Relaxed point defects in Dy3NTe3 (P21/c)

Each is one defect in a periodic cell, named by the atoms that it adds and removes. Nearby atoms may have rearranged, and its site needn't be the most stable one. Unless it was free, the lattice is the bulk crystal's, which may come from another functional.

One interstitial Te atom (Dy24N8Te25, charge -2), loosely relaxed in r2SCAN+rVV10:
57
Lattice="-5.26 0 -8.1201 0 -11.8867 0 -10.8522 0 8.1515" pbc="T T T"
Dy -6.53 -5.701 -6.895
Te -5.718 -8.708 -6.447
Te -6.177 -2.767 -5.663
Dy -5.474 -11.595 -5.179
Dy -8.393 -9.365 -5.172
N -7.739 -11.453 -5.016
Te -8.624 -6.139 -4.504
Te -10.309 -2.372 -4.291
Te -3.037 -9.541 -3.813
Te -4.717 -5.745 -3.47
N -5.6 -0.417 -3.045
Dy -4.931 -2.502 -2.896
Dy -7.859 -0.268 -2.887
Te -7.146 -9.095 -2.394
Dy -2.058 -4.955 -2.319
Dy -10.179 -4.857 -2.078
Dy -12.56 -11.363 -1.676
Dy -4.753 -10.838 -1.647
Te -7.624 -3.165 -1.626
Dy -1.697 -8.502 -1.132
Dy -6.882 -6.173 -1.126
Dy -9.855 -8.401 -1.02
N -1.196 -6.395 -0.922
N -9.078 -6.331 -0.852
Te -2.044 -11.702 -0.692
Te -11.802 -2.435 -0.68
Te -9.649 -11.455 -0.474
Te -3.686 -3.643 -0.142
Te -4.413 -8.218 0.222
Te -12.163 -5.654 0.245
Te -14.551 -0.365 0.564
Te -12.389 -9.23 0.661
Te -6.046 -0.18 0.746
N -15.216 -5.559 1.016
N -6.925 -5.472 1.022
Dy -14.272 -3.502 1.048
Dy -6.412 -3.357 1.176
Dy -9.168 -5.742 1.355
Te -8.408 -8.667 1.711
Dy -3.318 -1.041 1.705
Dy -11.69 -0.472 1.707
Te -9.259 -2.702 2.137
Dy -14.057 -6.951 2.274
Dy -6.014 -6.889 2.421
Dy -8.351 -11.617 2.845
N -10.526 -11.335 3.246
Dy -10.987 -9.211 3.275
Te -11.294 -6.218 3.73
Te -13.069 -2.307 3.797
Te -5.846 -9.594 4.376
Te -7.574 -5.744 4.66
Dy -7.955 -2.656 4.888
N -8.447 -0.537 4.907
Dy -10.628 -0.276 5.3
Te -9.72 -9.211 6.036
Te -10.489 -3.223 6.496
Dy -9.79 -6.181 6.953

One interstitial Te atom (Dy24N8Te25, charge -1, atomic moments summing to 0.7 μB), loosely relaxed in r2SCAN+rVV10:
57
Lattice="-5.26 0 -8.1201 0 -11.8867 0 -10.8522 0 8.1515" pbc="T T T"
Dy -6.557 -5.703 -6.895
Te -5.703 -8.705 -6.484
Te -6.21 -2.764 -5.635
Dy -5.476 -11.591 -5.163
Dy -8.376 -9.376 -5.215
N -7.741 -11.463 -5.014
Te -8.64 -6.167 -4.525
Te -10.317 -2.369 -4.278
Te -3.036 -9.56 -3.854
Te -4.723 -5.741 -3.411
N -5.608 -0.425 -3.035
Dy -4.959 -2.51 -2.863
Dy -7.868 -0.271 -2.887
Te -7.103 -9.11 -2.436
Dy -2.042 -4.947 -2.312
Dy -10.138 -4.897 -2.125
Dy -12.629 -11.245 -1.663
Dy -4.728 -10.856 -1.645
Te -7.633 -3.173 -1.596
Dy -1.707 -8.489 -1.168
Dy -9.768 -8.447 -1.117
Dy -6.872 -6.184 -1.109
N -9.092 -6.371 -0.856
N -1.179 -6.389 -0.918
Te -1.996 -11.687 -0.665
Te -11.701 -2.53 -0.66
Te -9.756 -11.508 -0.484
Te -3.678 -3.652 -0.129
Te -4.417 -8.219 0.206
Te -12.145 -5.405 0.287
Te -12.426 -8.826 0.48
Te -14.434 -0.263 0.638
Te -6.073 -0.207 0.716
N -15.23 -5.522 1.041
N -6.935 -5.5 1.036
Dy -14.377 -3.444 1.103
Dy -6.406 -3.385 1.195
Dy -9.165 -5.793 1.352
Te -8.41 -8.718 1.658
Dy -3.336 -1.038 1.702
Dy -11.614 -0.682 1.768
Te -9.237 -2.751 2.206
Dy -14.106 -6.888 2.341
Dy -6.028 -6.935 2.427
Dy -8.324 -11.621 2.867
N -10.532 -11.365 3.207
Dy -11.033 -9.246 3.161
Te -11.288 -6.26 3.744
Te -13.079 -2.345 3.851
Te -5.836 -9.634 4.332
Te -7.563 -5.775 4.687
Dy -7.945 -2.646 4.921
N -8.444 -0.523 4.944
Dy -10.639 -0.262 5.292
Te -9.771 -9.209 5.927
Te -10.477 -3.202 6.523
Dy -9.784 -6.198 6.991

One interstitial Dy atom (Dy25N8Te24, charge +3), relaxed in r2SCAN+rVV10:
57
Lattice="-5.26 0 -8.1201 0 -11.8867 0 -10.8522 0 8.1515" pbc="T T T"
Dy -6.538 -5.547 -7.058
Te -5.924 -8.377 -6.057
Te -6.184 -2.805 -5.478
Dy -8.524 -9.485 -5.252
Dy -5.468 -11.666 -5.034
N -7.702 -11.489 -4.967
Te -8.643 -6.132 -4.714
Te -3.056 -9.758 -4.051
Te -10.234 -2.233 -4.146
Te -4.453 -5.815 -3.144
N -5.598 -0.422 -2.939
Dy -7.882 -0.304 -2.83
Dy -4.965 -2.503 -2.702
Te -7.157 -9.131 -2.46
Dy -1.773 -4.603 -2.453
Dy -9.976 -4.869 -2.367
Dy -12.643 -10.918 -1.774
Dy -2.034 -7.951 -1.759
Dy -4.731 -10.792 -1.61
Te -7.597 -3.152 -1.439
Dy -9.788 -8.391 -1.253
Dy -6.87 -6.232 -1.115
N -1.013 -6.16 -1.072
N -9.14 -6.338 -0.959
Te -9.991 -11.607 -0.61
Te -1.783 -11.326 -0.565
Te -11.728 -3.743 -0.096
Te -3.516 -3.524 -0.134
Dy -15.391 -9.795 0.053
Te -12.698 -8.252 0.102
Te -4.38 -8.145 0.147
Te -14.031 -0.319 0.741
Te -5.979 -0.166 0.762
N -6.97 -5.512 1.002
N -15.091 -5.478 1.074
Dy -9.223 -5.628 1.169
Dy -6.25 -3.469 1.294
Dy -14.383 -3.451 1.394
Te -8.544 -8.685 1.53
Dy -11.255 -1.147 1.67
Dy -3.271 -1.051 1.738
Dy -6.118 -6.957 2.397
Dy -14.2 -6.901 2.482
Te -8.921 -2.785 2.536
Dy -11.213 -9.482 2.655
Dy -8.208 -11.603 2.898
N -10.475 -11.497 3.019
Te -11.453 -6.193 3.417
Te -13.105 -2.061 3.974
Te -5.944 -9.537 4.207
Te -7.488 -5.692 4.747
N -8.386 -0.417 5.035
Dy -10.655 -0.27 5.132
Dy -7.715 -2.508 5.301
Te -9.934 -8.988 5.405
Te -10.342 -2.984 6.731
Dy -9.62 -6.013 7.024

One interstitial Dy atom (Dy25N8Te24, charge +2, atomic moments summing to 0.7 μB), loosely relaxed in r2SCAN+rVV10:
57
Lattice="-5.26 0 -8.1201 0 -11.8867 0 -10.8522 0 8.1515" pbc="T T T"
Dy -6.542 -5.555 -7.074
Te -5.937 -8.384 -6.103
Te -6.182 -2.816 -5.482
Dy -8.523 -9.496 -5.244
Dy -5.454 -11.681 -5.036
N -7.693 -11.498 -4.965
Te -8.646 -6.128 -4.706
Te -10.228 -2.236 -4.151
Te -3.053 -9.765 -4.054
Te -4.454 -5.801 -3.148
N -5.589 -0.426 -2.932
Dy -7.872 -0.314 -2.831
Dy -4.956 -2.509 -2.712
Dy -1.77 -4.614 -2.47
Te -7.159 -9.142 -2.445
Dy -9.986 -4.872 -2.363
Dy -2.001 -7.965 -1.767
Dy -12.713 -10.882 -1.721
Dy -4.714 -10.794 -1.61
Te -7.589 -3.161 -1.436
Dy -9.794 -8.398 -1.252
Dy -6.864 -6.24 -1.108
N -1.024 -6.16 -1.086
N -9.134 -6.341 -0.963
Te -9.991 -11.612 -0.634
Te -1.783 -11.328 -0.555
Te -11.703 -3.733 -0.082
Te -3.522 -3.514 -0.134
Dy -15.361 -9.802 0.051
Te -12.661 -8.21 0.113
Te -4.372 -8.15 0.154
Te -14.03 -0.365 0.747
Te -5.986 -0.17 0.756
N -6.969 -5.514 1.007
N -15.107 -5.478 1.066
Dy -9.224 -5.628 1.165
Dy -6.256 -3.468 1.302
Dy -14.372 -3.465 1.389
Te -8.538 -8.682 1.521
Dy -11.259 -1.128 1.659
Dy -3.271 -1.05 1.737
Dy -6.114 -6.962 2.406
Dy -14.219 -6.916 2.456
Te -8.931 -2.778 2.543
Dy -11.21 -9.46 2.664
Dy -8.213 -11.584 2.923
N -10.479 -11.482 3.012
Te -11.462 -6.15 3.379
Te -13.099 -2.084 3.994
Te -5.937 -9.533 4.226
Te -7.501 -5.679 4.738
N -8.407 -0.409 5.045
Dy -10.659 -0.241 5.135
Dy -7.714 -2.482 5.321
Te -9.956 -8.957 5.395
Te -10.347 -2.991 6.726
Dy -9.628 -6.073 7.029

N in place of one Te atom (Dy24N9Te23, charge -1), loosely relaxed in r2SCAN+rVV10:
56
Lattice="-5.26 0 -8.1201 0 -11.8867 0 -10.8522 0 8.1515" pbc="T T T"
Dy -6.446 -5.688 -7.024
Te -5.755 -8.743 -6.629
Te -6.226 -2.745 -5.578
Dy -5.451 -11.659 -5.242
N -7.683 -11.414 -5.116
Dy -8.054 -9.291 -4.665
Te -8.518 -6.191 -4.71
Te -10.249 -2.315 -4.226
Te -3.14 -9.552 -3.97
Te -4.669 -5.632 -3.496
N -5.684 -0.278 -3.097
Dy -7.955 -0.185 -2.983
Dy -4.902 -2.235 -2.661
N -7.506 -9.733 -2.54
Dy -1.934 -4.901 -2.401
Dy -9.912 -5.063 -2.324
Dy -5.414 -10.371 -1.84
Dy -12.755 -10.788 -1.636
Te -7.628 -3.131 -1.537
Dy -9.167 -8.767 -1.339
Dy -1.792 -8.471 -1.287
Dy -6.649 -6.001 -1.077
N -8.848 -6.504 -1.035
N -1.073 -6.386 -1.031
Te -2.231 -11.637 -0.891
Te -10.053 -11.733 -0.636
Te -11.636 -3.763 -0.089
Te -3.651 -3.709 -0.088
Te -4.543 -8.09 0.026
Te -12.325 -8.16 0.104
Te -6.151 -0.197 0.632
Te -14.142 -0.257 0.664
N -15.047 -5.543 0.973
Dy -9.198 -5.823 1.106
N -6.962 -5.485 1.069
Dy -14.412 -3.474 1.302
Dy -6.399 -3.368 1.299
Te -8.445 -8.773 1.648
Dy -3.341 -0.893 1.59
Dy -11.397 -1.076 1.721
Dy -14.145 -7.023 2.33
Dy -6.054 -6.97 2.42
Te -9.044 -2.825 2.61
Dy -11.195 -9.414 2.826
Dy -8.255 -11.661 2.964
N -10.517 -11.491 3.104
Te -11.393 -6.185 3.413
Te -13.08 -2.266 3.956
Te -5.738 -9.586 4.268
Te -7.46 -5.706 4.756
N -8.368 -0.397 5.104
Dy -10.661 -0.277 5.252
Dy -7.681 -2.47 5.381
Te -9.932 -9.124 5.636
Te -10.393 -3.164 6.635
Dy -9.653 -6.236 6.964

N in place of one Dy atom (Dy23N9Te24, charge +2), loosely relaxed in r2SCAN+rVV10:
56
Lattice="-5.26 0 -8.1201 0 -11.8867 0 -10.8522 0 8.1515" pbc="T T T"
Dy -6.725 -5.555 -6.966
Te -5.696 -8.584 -6.563
Te -6.113 -2.743 -5.683
Dy -8.385 -9.4 -5.321
Dy -5.461 -11.584 -5.196
N -7.725 -11.458 -5.038
Te -8.664 -6.181 -4.711
Te -10.315 -2.233 -4.171
Te -2.98 -9.663 -3.896
Te -4.719 -5.676 -3.435
N -5.608 -0.384 -3.06
Dy -4.975 -2.463 -2.86
Dy -7.889 -0.252 -2.906
Te -7.094 -9.092 -2.514
Dy -1.958 -4.82 -2.362
Dy -9.988 -4.852 -2.349
Dy -12.807 -10.829 -1.635
Dy -4.743 -10.843 -1.644
Te -7.608 -3.131 -1.497
Dy -9.775 -8.424 -1.277
Dy -1.697 -8.375 -1.242
Dy -6.875 -6.189 -1.12
N -9.12 -6.359 -1.007
N -1.023 -6.271 -0.929
Te -10.045 -11.64 -0.577
Te -1.928 -11.514 -0.555
Te -11.707 -3.765 -0.101
Te -3.68 -3.692 -0.109
Te -4.424 -8.13 0.123
Te -12.551 -8.072 0.179
Te -6.095 -0.259 0.678
Te -14.155 -0.234 0.698
N -7.042 -5.544 1.021
N -14.83 -4.25 0.979
Dy -9.313 -5.686 1.13
N -14.902 -5.407 1.081
Dy -6.407 -3.471 1.326
Te -8.507 -8.762 1.521
Dy -11.463 -1.139 1.748
Dy -3.299 -1.06 1.712
Dy -6.165 -7.013 2.39
Te -9.06 -2.837 2.594
Dy -14.075 -7.136 2.66
Dy -11.144 -9.483 2.754
Dy -8.264 -11.682 2.958
N -10.534 -11.525 3.105
Te -11.342 -6.219 3.567
Te -5.834 -9.639 4.214
Te -13.004 -2.169 4.175
Te -7.476 -5.667 4.731
N -8.405 -0.406 5.109
Dy -10.685 -0.249 5.262
Dy -7.74 -2.466 5.434
Te -9.894 -9.078 5.595
Te -10.434 -3.117 6.668
Dy -9.675 -6.214 6.792

N in place of one Dy atom (Dy23N9Te24, charge +4), loosely relaxed in r2SCAN+rVV10:
56
Lattice="-5.26 0 -8.1201 0 -11.8867 0 -10.8522 0 8.1515" pbc="T T T"
Dy -6.384 -5.674 -6.92
Te -5.614 -8.816 -6.645
Te -6.143 -2.755 -5.468
Dy -5.433 -11.599 -5.184
N -7.684 -11.538 -5.247
Te -8.338 -6.586 -4.408
Te -10.196 -2.384 -4.36
Te -3.12 -10.077 -3.52
Te -4.555 -5.74 -3.297
Dy -8.503 -0.07 -3.201
Te -7.133 -8.722 -2.873
Dy -4.851 -2.74 -2.648
N -5.785 -0.366 -2.641
Dy -9.971 -4.86 -2.269
Dy -1.777 -4.805 -2.336
N -6.285 -11.57 -1.822
Dy -12.754 -10.839 -1.625
Te -7.623 -3.01 -1.562
Dy -1.747 -8.26 -1.312
Dy -9.77 -8.36 -1.21
Te -2.204 -11.392 -1.146
Dy -6.816 -6.098 -1.045
N -9.088 -6.303 -0.923
N -0.974 -6.27 -0.925
Te -9.947 -11.575 -0.555
Te -11.634 -3.624 -0.077
Te -4.507 -8.075 0.046
Te -3.649 -3.866 -0.011
Te -12.46 -8.218 0.235
Te -14.235 -0.192 0.729
Te -5.924 -0.135 0.684
N -14.991 -5.525 1.107
N -7.014 -5.462 1.088
Dy -9.276 -5.676 1.23
Dy -6.468 -3.339 1.245
Dy -14.32 -3.441 1.361
Dy -3.208 -1.164 1.433
Te -8.447 -8.712 1.576
Dy -11.4 -1.002 1.738
Dy -3.188 -9.518 2.361
Dy -14.158 -6.985 2.433
Dy -6.117 -6.967 2.391
Te -9.074 -2.794 2.612
Dy -8.205 -11.631 2.933
Dy -11.1 -9.393 2.891
N -10.462 -11.458 3.105
Te -11.436 -6.228 3.515
Te -13.122 -2.171 4.037
Te -5.668 -9.804 4.185
Te -7.391 -5.769 4.811
N -8.302 -0.423 5.089
Dy -10.565 -0.289 5.228
Dy -7.69 -2.506 5.337
Te -9.884 -9.101 5.667
Te -10.319 -3.116 6.7
Dy -9.555 -6.208 7.069

N in place of one Dy atom (Dy23N9Te24, charge -2), loosely relaxed in r2SCAN+rVV10:
56
Lattice="-5.26 0 -8.1201 0 -11.8867 0 -10.8522 0 8.1515" pbc="T T T"
Dy -6.422 -5.273 -7.113
Te -5.687 -8.504 -6.565
N -4.279 -5.047 -6.26
Te -6.162 -2.528 -5.676
Dy -8.349 -9.268 -5.299
Dy -5.469 -11.486 -5.179
N -7.747 -11.342 -5.041
Te -8.665 -6.028 -4.869
Te -10.308 -2.191 -4.152
Te -3.089 -9.484 -3.862
Te -4.703 -5.705 -3.361
N -5.618 -0.354 -3.058
Dy -4.97 -2.458 -2.938
Dy -7.878 -0.239 -2.934
Te -7.075 -9.055 -2.529
Dy -1.906 -4.776 -2.466
Dy -9.945 -4.855 -2.376
Dy -4.734 -10.852 -1.63
Dy -12.834 -10.803 -1.619
Te -7.577 -3.132 -1.497
Dy -9.738 -8.445 -1.245
Dy -1.79 -8.353 -1.2
N -1.145 -6.299 -1.091
Dy -6.828 -6.186 -1.12
N -9.069 -6.362 -1.04
Te -10.07 -11.671 -0.658
Te -1.942 -11.556 -0.614
Te -3.662 -3.58 -0.199
Te -11.66 -3.799 -0.085
Te -12.432 -8.067 0.065
Te -4.518 -8.237 0.156
Te -6.141 -0.229 0.701
N -15.028 -5.758 0.823
Te -13.908 -11.709 0.976
N -7.017 -5.529 1.011
Dy -9.3 -5.654 1.093
Dy -6.327 -3.463 1.303
Te -8.591 -8.743 1.587
Dy -11.41 -1.258 1.693
Dy -3.329 -0.955 1.717
Dy -6.186 -6.996 2.404
Dy -13.934 -6.883 2.48
Dy -11.338 -9.677 2.645
Te -8.957 -2.845 2.638
Dy -8.28 -11.69 3.026
N -10.513 -11.634 3.087
Te -11.215 -6.231 3.523
Te -13.067 -2.173 4.026
Te -5.838 -9.604 4.209
Te -7.436 -5.701 4.761
Dy -10.73 -0.403 5.237
N -8.435 -0.45 5.178
Dy -7.762 -2.523 5.495
Te -10.025 -9.207 5.563
Dy -9.751 -6.319 6.784
Te -10.379 -3.205 6.818

N in place of one Dy atom (Dy23N9Te24, charge -4), relaxed in r2SCAN+rVV10:
56
Lattice="-5.26 0 -8.1201 0 -11.8867 0 -10.8522 0 8.1515" pbc="T T T"
Dy -6.385 -5.224 -6.783
Te -5.012 -2.107 -6.477
Te -5.9 -8.547 -6.442
Dy -8.556 -9.827 -5.61
N -6.572 -3.188 -5.418
N -7.645 -11.682 -5.04
Dy -5.396 -11.338 -5.039
Te -8.689 -6.298 -4.77
Te -10.155 -2.379 -4.178
Te -3.074 -9.497 -3.762
Dy -5.229 -2.731 -3.617
Te -4.67 -5.793 -3.357
N -5.63 -0.535 -3.074
Dy -7.854 -0.362 -2.925
Te -7.106 -9.236 -2.638
Dy -9.949 -4.933 -2.374
Dy -1.882 -4.811 -2.423
Dy -12.808 -10.765 -1.653
Dy -4.71 -11.104 -1.598
Te -7.486 -3.229 -1.534
Dy -9.709 -8.494 -1.277
Dy -1.738 -8.278 -1.126
Dy -6.821 -6.263 -1.117
N -9.055 -6.422 -1.007
N -1.099 -6.229 -0.974
Te -10.064 -11.708 -0.674
Te -1.925 -11.541 -0.532
Te -3.636 -3.711 -0.228
Te -11.636 -3.744 -0.135
Te -4.595 -8.293 0.048
Te -12.405 -8.031 0.066
Te -13.81 -11.491 1.044
N -15.136 -5.613 1.043
N -6.992 -5.562 1.003
Te -5.82 -0.25 0.969
Dy -9.282 -5.674 1.11
Dy -6.24 -3.5 1.274
Te -8.592 -8.764 1.568
Dy -2.714 -1.6 1.791
Dy -11.407 -1.222 1.754
Dy -6.16 -7.036 2.402
Dy -14.198 -6.903 2.361
Te -8.878 -2.788 2.518
Dy -11.346 -9.576 2.732
Dy -8.27 -11.639 2.986
N -10.51 -11.575 3.091
Te -11.392 -6.237 3.399
Te -13.031 -2.109 4.128
Te -5.86 -9.638 4.2
Te -7.46 -5.722 4.736
N -8.379 -0.404 5.131
Dy -10.695 -0.31 5.254
Dy -7.646 -2.483 5.365
Te -9.991 -9.12 5.613
Te -10.273 -3.183 6.414
Dy -9.696 -6.078 7.106

N in place of one Dy atom (Dy23N9Te24, charge +1, atomic moments summing to 0.6 μB), loosely relaxed in r2SCAN+rVV10:
56
Lattice="-5.26 0 -8.1201 0 -11.8867 0 -10.8522 0 8.1515" pbc="T T T"
Dy -6.7 -5.536 -6.961
Te -5.714 -8.57 -6.555
Te -6.092 -2.726 -5.678
Dy -8.399 -9.4 -5.314
Dy -5.461 -11.57 -5.179
N -7.726 -11.453 -5.032
Te -8.674 -6.171 -4.721
Te -10.3 -2.234 -4.167
Te -2.995 -9.657 -3.877
Te -4.724 -5.657 -3.454
N -5.612 -0.384 -3.048
Dy -4.965 -2.46 -2.869
Dy -7.891 -0.254 -2.901
Te -7.108 -9.089 -2.522
Dy -1.943 -4.823 -2.372
Dy -9.987 -4.843 -2.341
Dy -12.833 -10.819 -1.619
Dy -4.758 -10.844 -1.621
Te -7.591 -3.132 -1.495
Dy -9.784 -8.42 -1.27
Dy -1.702 -8.381 -1.223
Dy -6.875 -6.187 -1.126
N -9.118 -6.356 -1.005
N -1.029 -6.278 -0.925
Te -10.076 -11.639 -0.602
Te -1.946 -11.523 -0.571
Te -11.698 -3.746 -0.088
Te -3.671 -3.694 -0.123
Te -4.43 -8.134 0.115
Te -12.556 -8.046 0.156
Te -6.077 -0.249 0.715
Te -14.121 -0.143 0.76
N -14.747 -4.283 0.946
N -7.038 -5.538 1.011
Dy -9.31 -5.672 1.131
N -14.864 -5.437 1.061
Dy -6.391 -3.467 1.322
Te -8.538 -8.749 1.528
Dy -11.467 -1.163 1.735
Dy -3.284 -1.067 1.716
Dy -6.174 -7.01 2.382
Te -9.034 -2.83 2.612
Dy -11.18 -9.52 2.725
Dy -14.078 -7.134 2.662
Dy -8.273 -11.676 2.977
N -10.536 -11.541 3.102
Te -11.348 -6.238 3.547
Te -13.007 -2.191 4.149
Te -5.86 -9.619 4.22
Te -7.463 -5.681 4.726
N -8.423 -0.413 5.126
Dy -10.702 -0.28 5.254
Dy -7.736 -2.47 5.441
Te -9.924 -9.09 5.564
Te -10.411 -3.166 6.679
Dy -9.68 -6.236 6.774

N in place of one Dy atom (Dy23N9Te24, charge +3, atomic moments summing to 0.7 μB), loosely relaxed in r2SCAN+rVV10:
56
Lattice="-5.26 0 -8.1201 0 -11.8867 0 -10.8522 0 8.1515" pbc="T T T"
Dy -6.419 -5.684 -6.898
Te -5.574 -8.795 -6.598
Dy -8.382 -9.454 -5.605
Te -6.199 -2.754 -5.459
N -7.677 -11.508 -5.254
Dy -5.438 -11.607 -5.063
Te -8.322 -6.563 -4.34
Te -3.065 -10.048 -3.523
Te -4.593 -5.684 -3.305
Dy -8.322 -0.155 -3.133
N -5.799 -0.36 -2.793
Te -7.046 -8.942 -2.707
Dy -4.895 -2.541 -2.579
Dy -9.988 -4.904 -2.262
Dy -1.823 -4.814 -2.331
N -6.354 -11.566 -1.85
Dy -12.763 -10.839 -1.634
Te -7.671 -3.074 -1.571
Dy -1.704 -8.28 -1.269
Te -2.193 -11.404 -1.171
Dy -9.757 -8.418 -1.229
Dy -6.827 -6.158 -1.067
N -9.105 -6.348 -0.913
N -0.975 -6.262 -0.912
Te -9.979 -11.611 -0.587
Te -11.69 -3.652 -0.077
Te -3.625 -3.797 -0.005
Te -4.419 -8.052 0.13
Te -12.448 -8.207 0.236
Te -5.95 -0.171 0.451
Te -14.234 -0.187 0.736
N -15.016 -5.497 1.115
N -7.003 -5.49 1.069
Dy -9.266 -5.71 1.231
Dy -6.465 -3.376 1.201
Dy -14.387 -3.398 1.356
Dy -3.214 -1.092 1.443
Te -8.409 -8.738 1.556
Dy -11.406 -1.01 1.717
Dy -6.084 -6.963 2.413
Dy -14.159 -6.935 2.449
Te -9.065 -2.803 2.586
Dy -8.191 -11.66 2.9
Dy -11.086 -9.394 2.875
N -10.437 -11.464 3.074
Te -11.421 -6.233 3.516
Te -4.99 -2.311 3.709
Te -13.128 -2.211 4.013
Te -5.701 -9.79 4.172
Te -7.426 -5.759 4.781
N -8.308 -0.419 5.065
Dy -10.57 -0.277 5.196
Dy -7.708 -2.502 5.325
Te -9.865 -9.085 5.662
Te -10.355 -3.091 6.684
Dy -9.567 -6.159 7.083

N in place of one Dy atom (Dy23N9Te24, charge -1, atomic moments summing to 0.7 μB), loosely relaxed in r2SCAN+rVV10:
56
Lattice="-5.26 0 -8.1201 0 -11.8867 0 -10.8522 0 8.1515" pbc="T T T"
Dy -6.546 -5.45 -7.085
Te -5.691 -8.505 -6.567
N -4.258 -5.018 -6.376
Te -6.045 -2.647 -5.706
Dy -8.355 -9.339 -5.306
Dy -5.442 -11.527 -5.157
N -7.712 -11.403 -5.03
Te -8.65 -6.094 -4.823
Te -10.264 -2.201 -4.149
Te -3.087 -9.553 -3.885
Te -4.674 -5.744 -3.278
N -5.615 -0.384 -3.039
Dy -4.975 -2.481 -2.905
Dy -7.879 -0.234 -2.905
Te -7.107 -9.076 -2.507
Dy -9.954 -4.843 -2.364
Dy -1.931 -4.754 -2.427
Dy -4.743 -10.865 -1.606
Dy -12.862 -10.78 -1.625
Te -7.572 -3.132 -1.471
Dy -9.789 -8.419 -1.24
Dy -1.762 -8.365 -1.24
Dy -6.865 -6.199 -1.11
N -9.104 -6.354 -1.012
N -1.116 -6.29 -1.043
Te -10.104 -11.643 -0.634
Te -1.937 -11.528 -0.594
Te -11.638 -3.785 -0.099
Te -3.646 -3.624 -0.137
Te -4.479 -8.217 0.143
Te -12.537 -8.021 0.104
N -14.872 -5.416 0.645
Te -6.096 -0.233 0.749
Te -13.971 -11.777 0.921
N -7.017 -5.529 1.01
Dy -9.303 -5.642 1.121
Dy -6.336 -3.467 1.336
Te -8.605 -8.724 1.58
Dy -11.436 -1.252 1.693
Dy -3.273 -1.026 1.719
Dy -6.166 -7.006 2.379
Dy -11.314 -9.662 2.625
Dy -14.024 -6.969 2.612
Te -8.968 -2.827 2.64
Dy -8.292 -11.671 3.005
N -10.529 -11.609 3.078
Te -11.299 -6.222 3.523
Te -13.064 -2.135 4.096
Te -5.844 -9.592 4.214
Te -7.417 -5.673 4.72
Dy -10.727 -0.359 5.233
N -8.433 -0.422 5.154
Te -10.011 -9.163 5.509
Dy -7.725 -2.473 5.477
Dy -9.745 -6.247 6.637
Te -10.366 -3.202 6.717

N in place of one Dy atom (Dy23N9Te24, charge -3, atomic moments summing to 0.7 μB), loosely relaxed in r2SCAN+rVV10:
56
Lattice="-5.26 0 -8.1201 0 -11.8867 0 -10.8522 0 8.1515" pbc="T T T"
Dy -6.352 -5.306 -7.146
Te -5.743 -8.541 -6.572
N -4.33 -5.102 -6.287
Te -6.166 -2.558 -5.655
Dy -8.349 -9.292 -5.266
Dy -5.463 -11.513 -5.154
N -7.739 -11.363 -5.008
Te -8.651 -6.043 -4.859
Te -10.287 -2.206 -4.144
Te -3.12 -9.513 -3.862
Te -4.619 -5.776 -3.198
N -5.609 -0.395 -3.031
Dy -4.965 -2.508 -2.93
Dy -7.863 -0.276 -2.915
Te -7.078 -9.088 -2.495
Dy -1.889 -4.763 -2.486
Dy -9.931 -4.86 -2.373
Dy -4.72 -10.887 -1.614
Dy -12.85 -10.779 -1.623
Te -7.566 -3.152 -1.474
Dy -9.747 -8.449 -1.227
Dy -1.823 -8.304 -1.232
N -1.126 -6.284 -1.127
Dy -6.821 -6.217 -1.098
N -9.072 -6.368 -1.026
Te -10.075 -11.672 -0.676
Te -1.931 -11.543 -0.602
Te -3.618 -3.517 -0.17
Te -11.638 -3.771 -0.111
Te -12.428 -8.079 0.063
Te -4.531 -8.285 0.198
N -14.941 -5.705 0.688
Te -6.142 -0.234 0.729
Te -13.929 -11.71 0.959
N -7.005 -5.534 1.021
Dy -9.296 -5.64 1.101
Dy -6.289 -3.477 1.311
Te -8.599 -8.735 1.599
Dy -11.417 -1.242 1.686
Dy -3.317 -0.963 1.724
Dy -6.172 -7 2.414
Dy -14.074 -6.878 2.418
Te -8.938 -2.819 2.614
Dy -11.367 -9.639 2.659
Dy -8.304 -11.657 3.013
N -10.533 -11.61 3.068
Te -11.29 -6.234 3.46
Te -13.08 -2.145 4.018
Te -5.851 -9.59 4.225
Te -7.422 -5.658 4.734
Dy -10.743 -0.38 5.226
N -8.438 -0.42 5.157
Dy -7.769 -2.494 5.481
Te -10.053 -9.2 5.566
Dy -9.724 -6.268 6.763
Te -10.376 -3.129 6.787

Te in place of one N atom (Dy24N7Te25, charge +1), relaxed in r2SCAN+rVV10:
56
Lattice="-5.26 0 -8.1201 0 -11.8867 0 -10.8522 0 8.1515" pbc="T T T"
Te -5.779 -8.732 -6.562
Te -6.242 -2.834 -5.627
Dy -8.411 -9.403 -5.264
Dy -5.521 -11.613 -5.183
N -7.762 -11.478 -5.037
Te -8.607 -6.153 -4.685
Te -10.294 -2.262 -4.174
Te -2.825 -10.014 -3.844
Te -4.821 -5.781 -3.449
N -5.636 -0.428 -3.053
Dy -5.003 -2.495 -2.858
Dy -7.911 -0.286 -2.911
Te -7.079 -9.109 -2.506
Dy -2.187 -4.838 -2.453
Dy -9.968 -4.858 -2.318
Dy -12.65 -10.885 -1.637
Dy -4.77 -10.895 -1.623
Te -7.599 -3.15 -1.497
Dy -1.779 -8.527 -1.24
Dy -9.754 -8.447 -1.176
N -1.285 -6.379 -1.168
Dy -6.862 -6.204 -1.093
N -9.116 -6.343 -0.949
Te -1.964 -11.695 -0.624
Te -9.896 -11.65 -0.637
Te -3.697 -3.684 -0.14
Te -11.621 -3.438 -0.136
Te -4.423 -8.183 0.15
Te -12.298 -8.468 0.417
Te -14.197 -11.857 0.697
Te -14.571 -5.661 0.738
Te -6.094 -0.235 0.706
Dy -1.472 -5.751 0.978
N -7.01 -5.505 1.04
Dy -9.257 -5.685 1.172
Dy -14.415 -2.85 1.152
Dy -6.396 -3.419 1.306
Te -8.344 -8.734 1.545
Dy -3.352 -1.054 1.693
Dy -11.335 -0.881 1.703
Dy -6.078 -6.943 2.404
Te -9.06 -2.771 2.545
Dy -14.175 -7.512 2.838
Dy -8.143 -11.651 3.001
Dy -10.892 -9.31 2.961
N -10.38 -11.42 3.127
Te -11.474 -6.129 3.404
Te -13.114 -2.215 3.888
Te -5.838 -9.564 4.264
Te -7.398 -5.712 4.78
N -8.356 -0.431 5.131
Dy -10.625 -0.244 5.242
Dy -7.776 -2.527 5.327
Te -9.843 -9.156 5.838
Dy -10.049 -6.192 6.113
Te -10.537 -3.096 6.499
